Relaxed structures: Hf3Si

The amount of Ge in Hf3Si was varied, by putting it in place of one Si atom in cells of 32 and 16 atoms. In each cell the atoms and the lattice relaxed.

Hf3Si (Pm-3n), relaxed in HSE06:
{"group": "Pm-3n", "cell": {"a": 5.396}, "sites": [["Hf", "6c", 0, 0.5, 0.25], ["Si", "2a", 0, 0, 0]]}

Ge substituting for Si in Hf3Si (Pm-3n), 12.5% Ge, relaxed in r2SCAN:
{"group": "Im-3", "cell": {"a": 10.756}, "sites": [["Ge", "2a", 0, 0, 0], ["Hf", "24g", 0, 0.2496, 0.3748], ["Hf", "24g", 0, 0.2525, 0.1251], ["Si", "6b", 0, 0, 0.5], ["Si", "8c", 0.25, 0.25, 0.25]]}

Ge substituting for Si in Hf3Si (Pm-3n), 12.5% Ge, relaxed in PBEsol:
{"group": "Im-3", "cell": {"a": 10.665}, "sites": [["Ge", "2a", 0, 0, 0], ["Hf", "24g", 0, 0.2495, 0.3749], ["Hf", "24g", 0, 0.2522, 0.1252], ["Si", "6b", 0, 0, 0.5], ["Si", "8c", 0.25, 0.25, 0.25]]}

Ge substituting for Si in Hf3Si (Pm-3n), 25% Ge, relaxed in r2SCAN:
{"group": "Fm-3", "cell": {"a": 10.77}, "sites": [["Ge", "4a", 0, 0, 0], ["Hf", "48h", 0, 0.2461, 0.3748], ["Si", "4b", 0, 0, 0.5], ["Si", "8c", 0.25, 0.25, 0.25]]}

Ge substituting for Si in Hf3Si (Pm-3n), 25% Ge, relaxed in PBEsol:
{"group": "Fm-3", "cell": {"a": 10.677}, "sites": [["Ge", "4a", 0, 0, 0], ["Hf", "48h", 0, 0.2465, 0.3748], ["Si", "4b", 0, 0, 0.5], ["Si", "8c", 0.25, 0.25, 0.25]]}

Ge substituting for Si in Hf3Si (Pm-3n), 25% Ge, relaxed in HSE06:
{"group": "Fm-3", "cell": {"a": 10.822}, "sites": [["Ge", "4a", 0, 0, 0], ["Hf", "48h", 0, 0.2449, 0.3749], ["Si", "4b", 0, 0, 0.5], ["Si", "8c", 0.25, 0.25, 0.25]]}
